Relaxed structures from a DFT study of CCHCHCHC adsorbed on Al/Rh-terminated RhAl(110)

They can include metastable forms and reference structures, such as a clean host or a free molecule. Learned potentials proposed many of the starting structures, and made any amorphous part.

A slab (Al32C5H3Rh32), relaxed in rev-vdW-DF2 with the first 32 atoms held:
72
Lattice="10.3569 0 0 -3.4523 9.7646 0 0 0 25" pbc="T T F"
Rh 0.863 1.221 6
Al 3.452 1.221 6
Rh 6.042 1.221 6
Al 8.631 1.221 6
Al 0 3.662 6
Rh 2.589 3.662 6
Al 5.178 3.662 6
Rh 7.768 3.662 6
Rh -0.863 6.103 6
Al 1.726 6.103 6
Rh 4.315 6.103 6
Al 6.905 6.103 6
Al -1.726 8.544 6
Rh 0.863 8.544 6
Al 3.452 8.544 6
Rh 6.042 8.544 6
Al 0 0 8.114
Rh 2.589 0 8.114
Al 5.178 0 8.114
Rh 7.768 0 8.114
Rh -0.863 2.441 8.114
Al 1.726 2.441 8.114
Rh 4.315 2.441 8.114
Al 6.905 2.441 8.114
Al -1.726 4.882 8.114
Rh 0.863 4.882 8.114
Al 3.452 4.882 8.114
Rh 6.042 4.882 8.114
Rh -2.589 7.324 8.114
Al 0 7.324 8.114
Rh 2.589 7.324 8.114
Al 5.179 7.324 8.114
Rh 0.853 1.228 10.194
Al 3.447 1.223 10.237
Rh 6.065 1.196 10.201
Rh 2.559 3.67 10.196
Al 5.187 3.653 10.234
Rh 7.784 3.65 10.191
Rh -0.832 6.089 10.201
Al 1.726 6.086 10.206
Rh 4.293 6.119 10.212
Al 6.916 6.098 10.234
Al -1.73 8.548 10.237
Rh 0.899 8.519 10.23
Al 3.468 8.55 10.206
Rh 6.024 8.57 10.196
Al 8.642 1.233 10.262
Al -0.008 3.647 10.262
Rh 2.564 0.018 12.245
Rh 4.325 2.444 12.228
Rh 6.088 4.85 12.24
Rh 7.768 7.313 12.228
Rh -0.861 2.44 12.289
Rh 0.991 5.002 12.345
Rh 4.245 9.605 12.345
Al 6.905 2.397 12.446
Al -1.684 4.897 12.446
Rh 2.642 7.286 12.402
Al 5.079 0.072 12.472
Al 1.738 2.477 12.458
Al 3.569 4.827 12.456
Al 5.27 7.232 12.456
Al -0.101 7.393 12.472
Al 6.875 9.742 12.458
C 1.429 6.383 13.755
C 3.09 8.731 13.755
C 1.238 6.744 15.081
C 2.686 8.791 15.082
H 0.559 6.137 15.693
C 1.842 7.852 15.704
H 3.032 9.633 15.693
H 1.601 8.022 16.757

A slab (Al32C5H3Rh32), relaxed in rev-vdW-DF2 with the first 32 atoms held:
72
Lattice="10.3569 0 0 -3.4523 9.7646 0 0 0 25" pbc="T T F"
Rh 0.863 1.221 6
Al 3.452 1.221 6
Rh 6.042 1.221 6
Al 8.631 1.221 6
Al 0 3.662 6
Rh 2.589 3.662 6
Al 5.178 3.662 6
Rh 7.768 3.662 6
Rh -0.863 6.103 6
Al 1.726 6.103 6
Rh 4.315 6.103 6
Al 6.905 6.103 6
Al -1.726 8.544 6
Rh 0.863 8.544 6
Al 3.452 8.544 6
Rh 6.042 8.544 6
Al 0 0 8.114
Rh 2.589 0 8.114
Al 5.178 0 8.114
Rh 7.768 0 8.114
Rh -0.863 2.441 8.114
Al 1.726 2.441 8.114
Rh 4.315 2.441 8.114
Al 6.905 2.441 8.114
Al -1.726 4.882 8.114
Rh 0.863 4.882 8.114
Al 3.452 4.882 8.114
Rh 6.042 4.882 8.114
Rh -2.589 7.324 8.114
Al 0 7.324 8.114
Rh 2.589 7.324 8.114
Al 5.179 7.324 8.114
Rh 0.852 1.202 10.184
Rh 6.02 1.239 10.213
Al 8.623 1.226 10.243
Rh 2.592 3.671 10.166
Al 5.177 3.674 10.242
Rh 7.788 3.659 10.215
Al 1.739 6.107 10.235
Rh 4.312 6.111 10.189
Al 6.914 6.112 10.235
Al -1.725 8.521 10.223
Rh 0.867 8.541 10.18
Al 3.452 8.556 10.245
Rh 6.029 8.552 10.184
Al 3.456 1.22 10.251
Al 0.009 3.646 10.255
Rh -0.827 6.053 10.256
Rh 6.065 4.899 12.226
Rh -2.582 7.344 12.236
Rh 2.576 7.332 12.238
Rh -0.847 9.694 12.234
Rh 7.77 0.031 12.254
Al 1.751 2.25 12.336
Rh -0.782 2.422 12.318
Rh 4.305 2.48 12.28
Al 5.176 0.019 12.431
Al 6.909 2.46 12.418
Rh 0.986 4.731 12.358
Al 0.004 7.275 12.42
Al 5.202 7.359 12.425
Al 3.585 5.009 12.485
Al 6.902 9.736 12.477
Al 8.541 4.971 12.584
C 2.526 3.74 13.563
C -0.434 4.102 13.69
C 2.296 3.285 14.873
C -0.186 3.534 14.938
H 3.157 2.901 15.433
C 1.057 3.213 15.518
H -1.068 3.329 15.561
H 1.044 2.815 16.535

A slab (Al32C5H3Rh32), relaxed in rev-vdW-DF2 with the first 32 atoms held:
72
Lattice="10.3569 0 0 -3.4523 9.7646 0 0 0 25" pbc="T T F"
Rh 0.863 1.221 6
Al 3.452 1.221 6
Rh 6.042 1.221 6
Al 8.631 1.221 6
Al 0 3.662 6
Rh 2.589 3.662 6
Al 5.178 3.662 6
Rh 7.768 3.662 6
Rh -0.863 6.103 6
Al 1.726 6.103 6
Rh 4.315 6.103 6
Al 6.905 6.103 6
Al -1.726 8.544 6
Rh 0.863 8.544 6
Al 3.452 8.544 6
Rh 6.042 8.544 6
Al 0 0 8.114
Rh 2.589 0 8.114
Al 5.178 0 8.114
Rh 7.768 0 8.114
Rh -0.863 2.441 8.114
Al 1.726 2.441 8.114
Rh 4.315 2.441 8.114
Al 6.905 2.441 8.114
Al -1.726 4.882 8.114
Rh 0.863 4.882 8.114
Al 3.452 4.882 8.114
Rh 6.042 4.882 8.114
Rh -2.589 7.324 8.114
Al 0 7.324 8.114
Rh 2.589 7.324 8.114
Al 5.179 7.324 8.114
Rh 0.853 1.227 10.194
Al 3.447 1.223 10.237
Rh 6.065 1.196 10.201
Rh 2.559 3.67 10.196
Al 5.187 3.653 10.234
Rh 7.784 3.65 10.191
Rh -0.832 6.089 10.201
Al 1.726 6.085 10.205
Rh 4.293 6.119 10.212
Al 6.916 6.098 10.234
Al -1.73 8.548 10.237
Rh 0.899 8.519 10.23
Al 3.469 8.55 10.205
Rh 6.024 8.57 10.196
Al 8.643 1.233 10.262
Al -0.008 3.647 10.262
Rh 2.565 0.017 12.245
Rh 4.325 2.444 12.228
Rh 6.088 4.85 12.24
Rh 7.769 7.313 12.228
Rh -0.861 2.44 12.288
Rh 0.991 5.001 12.344
Rh 4.246 9.604 12.344
Al 6.905 2.397 12.446
Al -1.684 4.896 12.446
Rh 2.644 7.285 12.4
Al 5.08 0.072 12.473
Al 1.738 2.477 12.458
Al 3.57 4.826 12.456
Al 5.271 7.232 12.456
Al -0.101 7.393 12.473
Al 6.875 9.742 12.458
C 1.432 6.38 13.754
C 3.093 8.729 13.754
C 1.245 6.739 15.082
C 2.692 8.786 15.082
H 0.568 6.13 15.693
C 1.851 7.845 15.705
H 3.04 9.627 15.694
H 1.614 8.013 16.759
